Relaxed structures: P42/mnm RuO2(100) on P42/mnm TiO2(110)

4 cells of RuO2(100) on 3 of TiO2(110), with [001] along [1-10]; the film is strained by +4.3% and −0.7% in the plane and −2.1% along its normal. The learned potential PET-MAD placed the film on the substrate, for up to three pairs of terminations. DFT then relaxed up to 6 Å on each side of the interface, with the rest of the substrate held and the rest of the film rigid, and the same atoms of each slab alone.

The interface (120 O, 24 Ru and 36 Ti atoms), relaxed in r2SCAN+rVV10:
180
Lattice="0 6.4877 0 -8.8722 0 0 0 0 46.08" pbc="T T F"
O -8.862 6.484 6.532
O -5.905 6.484 6.532
O -2.947 6.484 6.532
Ti -7.375 0.003 7.594
Ti -4.418 0.003 7.594
Ti -1.461 0.003 7.594
O -7.389 2.026 7.66
O -4.431 2.026 7.66
O -1.474 2.026 7.66
O -7.388 4.46 7.666
O -4.43 4.46 7.666
O -1.473 4.46 7.666
Ti -8.869 3.245 7.988
Ti -5.911 3.245 7.988
Ti -2.954 3.245 7.988
O -5.915 0.003 9.071
O -2.957 0.003 9.071
O 0 0.003 9.071
O -5.915 3.242 9.785
O -2.957 3.242 9.785
O 0 3.242 9.785
Ti -8.861 6.487 10.923
Ti -5.903 6.487 10.923
Ti -2.946 6.487 10.923
O -7.394 1.298 11.032
O -4.436 1.298 11.032
O -1.479 1.298 11.032
O -7.394 5.187 11.031
O -4.437 5.187 11.031
O -1.48 5.187 11.031
Ti -7.394 3.243 11.143
Ti -4.437 3.243 11.143
Ti -1.479 3.243 11.143
O -5.915 3.244 12.319
O -2.957 3.244 12.319
O 0 3.244 12.319
O -5.915 0 13.023
O -2.957 0 13.023
O 0 0 13.023
Ti -7.394 0 14.293
Ti -4.436 0 14.293
Ti -1.479 0 14.293
O -7.394 1.974 14.293
O -4.436 1.974 14.293
O -1.479 1.974 14.293
Ti -5.915 3.244 14.293
Ti -2.957 3.244 14.293
Ti 0 3.244 14.293
O -7.394 4.514 14.293
O -4.436 4.514 14.293
O -1.479 4.514 14.293
O -5.915 0 15.563
O -2.957 0 15.563
O 0 0 15.563
O -5.915 3.244 16.267
O -2.957 3.244 16.267
O 0 3.244 16.267
Ti -5.915 0 17.537
Ti -2.957 0 17.537
Ti 0 0 17.537
O -7.394 1.27 17.537
O -4.436 1.27 17.537
O -1.479 1.27 17.537
Ti -7.394 3.244 17.537
Ti -4.436 3.244 17.537
Ti -1.479 3.244 17.537
O -7.394 5.218 17.537
O -4.436 5.218 17.537
O -1.479 5.218 17.537
O -5.915 3.244 18.807
O -2.957 3.244 18.807
O 0 3.244 18.807
O -5.915 0 19.511
O -2.957 0 19.511
O 0 0 19.511
Ti -7.395 0.064 20.698
Ti -4.434 0.054 20.692
Ti -1.479 0.06 20.707
O -7.387 1.952 20.783
O -4.438 1.953 20.785
O -1.482 1.952 20.781
Ti -0.002 3.3 20.843
O -7.387 4.539 20.79
O -4.439 4.539 20.791
O -1.483 4.54 20.788
Ti -5.911 3.29 20.898
Ti -2.963 3.285 20.898
O -5.912 0.002 22.034
O -2.958 0.003 22.056
O -0.008 0.004 22.06
O -8.866 3.239 22.71
O -5.89 3.244 22.776
O -2.979 3.243 22.758
Ti -5.918 6.486 23.836
Ti -2.971 6.484 23.866
Ti -0.001 6.484 23.874
O -7.39 1.223 24.112
O -4.452 1.23 24.138
Ti -1.49 3.239 24.141
O -7.39 5.261 24.103
O -4.452 5.256 24.132
O -1.492 1.214 24.171
Ti -7.425 3.24 24.162
O -1.491 5.27 24.16
Ti -4.481 3.241 24.285
O -0.029 3.248 25.192
O -2.912 3.249 25.32
O -5.963 3.246 25.355
O -8.017 1.566 26.886
O -8.016 4.953 26.882
O -3.856 4.955 26.947
O -3.861 1.561 26.952
Ru -3.161 3.258 27.613
Ru -7.415 3.259 27.705
Ru -7.458 0.015 27.809
Ru -3.136 0.015 27.813
O -2.1 1.668 28.454
O -2.1 4.849 28.453
O -6.505 1.658 28.594
O -6.505 4.86 28.592
O -8.774 3.259 29.046
O -8.815 0.015 29.086
O -4.315 3.26 29.144
O -4.357 0.015 29.191
Ru -0.779 1.653 29.875
Ru -0.779 4.866 29.875
Ru -5.182 1.655 29.969
Ru -5.182 4.863 29.969
O -1.646 0.016 30.723
O -1.63 3.26 30.734
O -6.053 0.016 30.794
O -6.041 3.26 30.8
O -8.29 1.638 31.254
O -3.817 1.64 31.301
O -8.29 4.881 31.254
O -3.817 4.879 31.3
Ru -7.45 0.017 32.115
Ru -2.986 0.017 32.13
Ru -7.453 3.261 32.118
Ru -2.986 3.261 32.133
O -6.605 1.637 32.983
O -2.169 1.637 32.983
O -6.605 4.881 32.983
O -2.169 4.881 32.983
O -8.826 0.019 33.436
O -4.39 0.019 33.436
O -8.826 3.263 33.436
O -4.39 3.263 33.436
Ru -5.208 1.629 34.306
Ru -0.772 1.629 34.306
Ru -5.208 4.873 34.306
Ru -0.772 4.873 34.306
O -6.037 0.009 35.157
O -1.601 0.009 35.157
O -6.037 3.253 35.157
O -1.601 3.253 35.157
O -8.254 1.633 35.649
O -3.818 1.633 35.649
O -8.254 4.877 35.649
O -3.818 4.877 35.649
Ru -7.42 0.011 36.501
Ru -2.984 0.011 36.501
Ru -7.42 3.255 36.501
Ru -2.984 3.255 36.501
O -6.592 1.631 37.355
O -2.156 1.631 37.355
O -6.592 4.875 37.355
O -2.156 4.875 37.355
O -8.773 0.008 37.863
O -4.337 0.008 37.863
O -8.773 3.252 37.863
O -4.337 3.252 37.863
Ru -5.288 1.626 38.706
Ru -0.852 1.626 38.706
Ru -5.288 4.869 38.706
Ru -0.852 4.869 38.706
O -5.848 0.005 39.589
O -1.412 0.005 39.589
O -5.848 3.249 39.589
O -1.412 3.249 39.589

The strained slab of P42/mnm RuO2(100) alone (48 O and 24 Ru atoms), relaxed in r2SCAN+rVV10:
72
Lattice="0 6.4877 0 -8.8722 0 0 0 0 25.92" pbc="T T F"
O -8.049 1.64 6.58
O -3.613 1.639 6.58
O -8.049 4.883 6.581
O -3.614 4.883 6.581
Ru -7.505 0.018 7.471
Ru -3.069 0.018 7.471
Ru -7.505 3.262 7.471
Ru -3.069 3.262 7.471
O -6.549 1.64 8.316
O -2.113 1.64 8.316
O -6.549 4.883 8.316
O -2.113 4.883 8.316
O -8.814 0.018 8.827
O -4.378 0.018 8.827
O -8.814 3.262 8.827
O -4.378 3.262 8.827
Ru -5.202 1.64 9.672
Ru -0.766 1.64 9.672
Ru -5.202 4.884 9.672
Ru -0.765 4.884 9.672
O -6.049 0.018 10.524
O -1.613 0.018 10.524
O -6.049 3.262 10.524
O -1.613 3.262 10.524
O -8.265 1.641 11.017
O -3.828 1.641 11.017
O -8.264 4.885 11.016
O -3.828 4.885 11.016
Ru -7.436 0.021 11.873
Ru -3 0.021 11.873
Ru -7.436 3.264 11.873
Ru -3 3.264 11.873
O -6.605 1.641 12.731
O -2.169 1.641 12.731
O -6.605 4.885 12.731
O -2.169 4.885 12.731
O -8.826 0.023 13.185
O -4.39 0.023 13.185
O -8.826 3.266 13.185
O -4.39 3.266 13.185
Ru -5.208 1.632 14.054
Ru -0.772 1.632 14.054
Ru -5.208 4.876 14.054
Ru -0.772 4.876 14.054
O -6.037 0.012 14.905
O -1.601 0.012 14.905
O -6.037 3.256 14.905
O -1.601 3.256 14.905
O -8.254 1.636 15.397
O -3.817 1.636 15.397
O -8.254 4.88 15.397
O -3.817 4.88 15.397
Ru -7.42 0.014 16.25
Ru -2.984 0.014 16.25
Ru -7.42 3.258 16.25
Ru -2.984 3.258 16.25
O -6.591 1.635 17.104
O -2.155 1.635 17.104
O -6.591 4.879 17.104
O -2.155 4.879 17.104
O -8.772 0.012 17.611
O -4.336 0.012 17.611
O -8.772 3.256 17.611
O -4.336 3.256 17.611
Ru -5.288 1.629 18.455
Ru -0.852 1.629 18.455
Ru -5.288 4.873 18.455
Ru -0.852 4.873 18.455
O -5.848 0.009 19.338
O -1.411 0.009 19.338
O -5.848 3.252 19.338
O -1.411 3.252 19.338
